Relaxed crystal structures

Cu2NiWS6 (P2/c), relaxed in r2SCAN+rVV10:
{"group": "P2/c", "cell": {"a": 15.479, "b": 3.609, "c": 6.045, "beta": 98.26}, "sites": [["Cu", "4g", 0.2659, 0.2393, 0.3325], ["Ni", "2e", 0, 0.2385, 0.25], ["W", "2f", 0.5, 0.6746, 0.25], ["S", "4g", 0.0755, 0.2593, 0.614], ["S", "4g", 0.2115, 0.2592, 0.6518], ["S", "4g", 0.4109, 0.1975, 0.3872]]}

Cu2NiWS6 (P21), relaxed in r2SCAN+rVV10:
{"group": "P2_1", "cell": {"a": 5.347, "b": 5.319, "c": 14.191, "beta": 93.93}, "sites": [["Ni", "2a", 0.2508, 0, 0.0016], ["S", "2a", 0.8795, 0.1195, 0.0369], ["S", "2a", 0.6181, 0.8816, 0.9622], ["W", "2a", 0.2165, 0.2247, 0.3195], ["Cu", "2a", 0.7161, 0.2234, 0.3183], ["Cu", "2a", 0.2182, 0.7248, 0.3206], ["S", "2a", 0.4373, -0.0178, 0.2265], ["S", "2a", 0.9603, 0.4687, 0.2284], ["S", "2a", 0.4754, 0.4632, 0.4115], ["S", "2a", 0.9925, -0.0151, 0.4115]]}

Cu2NiWS6 (P21), relaxed in r2SCAN+rVV10:
{"group": "P2_1", "cell": {"a": 5.47, "b": 5.469, "c": 51.409, "beta": 89.96}, "sites": [["Ni", "2a", 0.4986, -0.0003, 0.0283], ["Ni", "2a", 0.0013, 0.5, 0.0283], ["S", "2a", 0.3935, 0.3909, 0.016], ["S", "2a", 0.1062, 0.8915, 0.0161], ["S", "2a", 0.893, 0.1063, 0.0401], ["S", "2a", 0.6063, 0.6063, 0.0399], ["Ni", "2a", -0.0069, -0.0046, 0.084], ["Ni", "2a", 0.5061, 0.492, 0.0833], ["S", "2a", 0.11, 0.6021, 0.0731], ["S", "2a", 0.3899, 0.1011, 0.0732], ["S", "2a", 0.6016, 0.8789, 0.0959], ["S", "2a", 0.8949, 0.3845, 0.096], ["W", "2a", 0.2524, 0.1582, 0.1607], ["Cu", "2a", 0.7524, 0.1583, 0.1591], ["Cu", "2a", 0.2515, 0.6587, 0.1604], ["S", "2a", 0.0255, 0.9193, 0.1347], ["S", "2a", 0.4793, 0.3997, 0.1351], ["S", "2a", 0.4962, 0.9204, 0.1846], ["S", "2a", 0.0088, 0.3955, 0.1847], ["W", "2a", 0.7516, 0.6589, 0.2572], ["Cu", "2a", 0.7515, 0.1589, 0.2572], ["Cu", "2a", 0.2516, 0.6589, 0.2572], ["S", "2a", 0.5145, 0.4219, 0.2325], ["S", "2a", 0.9891, 0.896, 0.2325], ["S", "2a", 0.9886, 0.4215, 0.282], ["S", "2a", 0.5143, 0.8962, 0.282], ["W", "2a", 0.2509, 0.1591, 0.3543], ["Cu", "2a", 0.7509, 0.1591, 0.3543], ["Cu", "2a", 0.2509, 0.6591, 0.3543], ["S", "2a", 0.0139, 0.9219, 0.3296], ["S", "2a", 0.4883, 0.3963, 0.3296], ["S", "2a", 0.488, 0.9218, 0.3791], ["S", "2a", 0.0136, 0.3963, 0.3791], ["W", "2a", 0.7503, 0.6591, 0.4514], ["Cu", "2a", 0.7503, 0.1591, 0.4514], ["Cu", "2a", 0.2503, 0.6591, 0.4514], ["S", "2a", 0.5133, 0.4218, 0.4267], ["S", "2a", 0.9877, 0.8963, 0.4267], ["S", "2a", 0.9873, 0.4218, 0.4762], ["S", "2a", 0.513, 0.8963, 0.4762]]}

Cu6Ni3W4S20 (C2), relaxed in r2SCAN+rVV10:
{"group": "C2", "cell": {"a": 6.423, "b": 11.122, "c": 15.73, "beta": 93.64}, "sites": [["Cu", "4c", 0.2026, 0, 0.2217], ["Cu", "4c", 0.2032, 0.3328, 0.226], ["Cu", "4c", 0.2113, 0.6662, 0.2567], ["Ni", "2a", 0, 0.1662, 0], ["Ni", "2a", 0, 0.4995, 0], ["Ni", "2a", 0, 0.8331, 0], ["W", "2b", 0, 0.249, 0.5], ["W", "2b", 0, 0.7481, 0.5], ["W", "4c", 0.2497, 0.9968, 0.5005], ["S", "4c", 0.0151, 0.415, 0.5986], ["S", "4c", 0.0149, 0.9137, 0.5987], ["S", "4c", 0.1243, 0.6666, 0.7926], ["S", "4c", 0.137, 0.0028, 0.7947], ["S", "4c", 0.1365, 0.3297, 0.7945], ["S", "4c", 0.1533, 0.6667, 0.9274], ["S", "4c", 0.1564, 0.3286, 0.9294], ["S", "4c", 0.1573, 0.0035, 0.9296], ["S", "4c", 0.2338, 0.1642, 0.4026], ["S", "4c", 0.2348, 0.6645, 0.4005]]}

Cu3NiS5 (Cmcm), relaxed in r2SCAN+rVV10:
{"group": "Cmcm", "cell": {"a": 3.669, "b": 6.521, "c": 24.859}, "sites": [["Cu", "4c", 0, 0.4237, 0.25], ["Cu", "8f", 0, 0.3379, 0.6583], ["Ni", "4a", 0, 0, 0], ["S", "4c", 0, 0.7499, 0.25], ["S", "8f", 0, 0.333, 0.0448], ["S", "8f", 0, 0.3366, 0.129]]}

Cu2NiWS6 (P63/mmc), relaxed in r2SCAN+rVV10:
{"group": "P6_3/mmc", "cell": {"a": 3.511, "c": 30.859}, "sites": [["Ni", "2a", 0, 0, 0], ["S", "4f", "1/3", "2/3", 0.0377], ["S", "4f", "1/3", "2/3", 0.105], ["Cu", "4f", "2/3", "1/3", 0.1328], ["S", "4f", "2/3", "1/3", 0.204], ["W", "2c", "1/3", "2/3", 0.25]]}

Cu2NiWS6 (P1), relaxed in r2SCAN+rVV10:
{"group": "P1", "cell": {"a": 5.245, "b": 5.366, "c": 14.756, "alpha": 88.28, "beta": 92.35, "gamma": 90.01}, "sites": [["Ni", "1a", 0, 0, 0.005], ["Ni", "1a", 0.4983, 0.5046, 0.0036], ["S", "1a", 0.6211, 0.874, 0.0388], ["S", "1a", 0.8912, 0.3817, 0.0364], ["S", "1a", 0.1141, 0.6322, 0.9597], ["S", "1a", 0.3721, 0.1322, 0.9684], ["S", "1a", 0.0499, 0.8846, 0.195], ["S", "1a", 0.5199, 0.3745, 0.1974], ["W", "1a", 0.2918, 0.1223, 0.2816], ["Cu", "1a", 0.2925, 0.622, 0.287], ["S", "1a", 0.5525, 0.88, 0.3709], ["S", "1a", 0.0492, 0.3503, 0.3699], ["Cu", "1a", 0.3107, 0.1075, 0.4647], ["S", "1a", 0.0753, 0.8585, 0.5599], ["S", "1a", 0.5656, 0.3396, 0.561], ["W", "1a", 0.3279, 1.0926, 0.6471], ["Cu", "1a", 0.3301, 0.5932, 0.6486], ["S", "1a", 0.5822, 0.849, 0.7394], ["S", "1a", 0.0889, 0.3262, 0.7351], ["Cu", "1a", 0.353, 1.094, 0.8239]]}

Cu2NiWS6 (P21), relaxed in r2SCAN+rVV10:
{"group": "P2_1", "cell": {"a": 5.406, "b": 5.434, "c": 13.667, "beta": 94.98}, "sites": [["Cu", "2a", 0.2611, 0, 0.0101], ["S", "2a", 0.8672, 0.115, 0.0235], ["S", "2a", 0.6157, 0.8962, 0.944], ["W", "2a", 0.2093, 0.1816, 0.3187], ["Ni", "2a", 0.7072, 0.1791, 0.3189], ["Cu", "2a", 0.2104, 0.6817, 0.3201], ["S", "2a", 0.4353, 0.9403, 0.2263], ["S", "2a", 0.9388, 0.4233, 0.231], ["S", "2a", 0.4797, 0.4172, 0.4095], ["S", "2a", 0.9808, 0.944, 0.4094]]}

Cu3Ni2W2S11 (P3), relaxed in r2SCAN+rVV10:
{"group": "P3", "cell": {"a": 6.454, "c": 17.734}, "sites": [["W", "1a", 0, 0, 0], ["W", "3d", 0.5006, 0.0002, -0.0001], ["S", "1c", "2/3", "1/3", 0.0869], ["S", "3d", 0.6666, 0.8329, 0.087], ["S", "1c", "2/3", "1/3", 0.9126], ["S", "3d", 0.6666, 0.8325, 0.9131], ["S", "1a", 0, 0, 0.2628], ["S", "3d", 0.5024, -0.0002, 0.2626], ["Ni", "1c", "2/3", "1/3", 0.3312], ["Ni", "3d", 0.6663, 0.8316, 0.3314], ["S", "1b", "1/3", "2/3", 0.4006], ["S", "3d", 0.3331, 0.1673, 0.3998], ["S", "3d", 0.3334, -0.0012, 0.5666], ["Cu", "3d", 0.6677, 0.0011, 0.6006], ["Cu", "3d", 0.3323, -0.0021, 0.7004], ["S", "3d", 0.6674, 0.002, 0.7326]]}

Cu2NiWS6 (P21), relaxed in r2SCAN+rVV10:
{"group": "P2_1", "cell": {"a": 6.47, "b": 5.463, "c": 19.612, "beta": 90.74}, "sites": [["Cu", "2a", 0.0658, -0.0077, 0.367], ["Cu", "2a", 0.1934, 0.4708, 0.2726], ["Cu", "2a", 0.3464, 0.5, 0.6362], ["Cu", "2a", 0.3833, 0.0658, 0.7341], ["Ni", "2a", 0.1255, 0.9017, 0.5613], ["Ni", "2a", 0.3731, 0.4269, 0.4429], ["W", "2a", 0.1247, 0.4222, 0.0001], ["W", "2a", 0.3745, 0.921, 0.0001], ["S", "2a", 0.12, 0.845, 0.7697], ["S", "2a", 0.1198, 0.584, 0.3817], ["S", "2a", 0.1221, 0.089, 0.921], ["S", "2a", 0.128, 0.0874, 0.0795], ["S", "2a", 0.1295, 0.1573, 0.4691], ["S", "2a", 0.1388, 0.5005, 0.7262], ["S", "2a", 0.3528, 0.0812, 0.3011], ["S", "2a", 0.3578, 0.7985, 0.2274], ["S", "2a", 0.3723, 0.5863, 0.9206], ["S", "2a", 0.3756, 0.0865, 0.6186], ["S", "2a", 0.3786, 0.5848, 0.079], ["S", "2a", 0.3817, 0.6634, 0.5336]]}
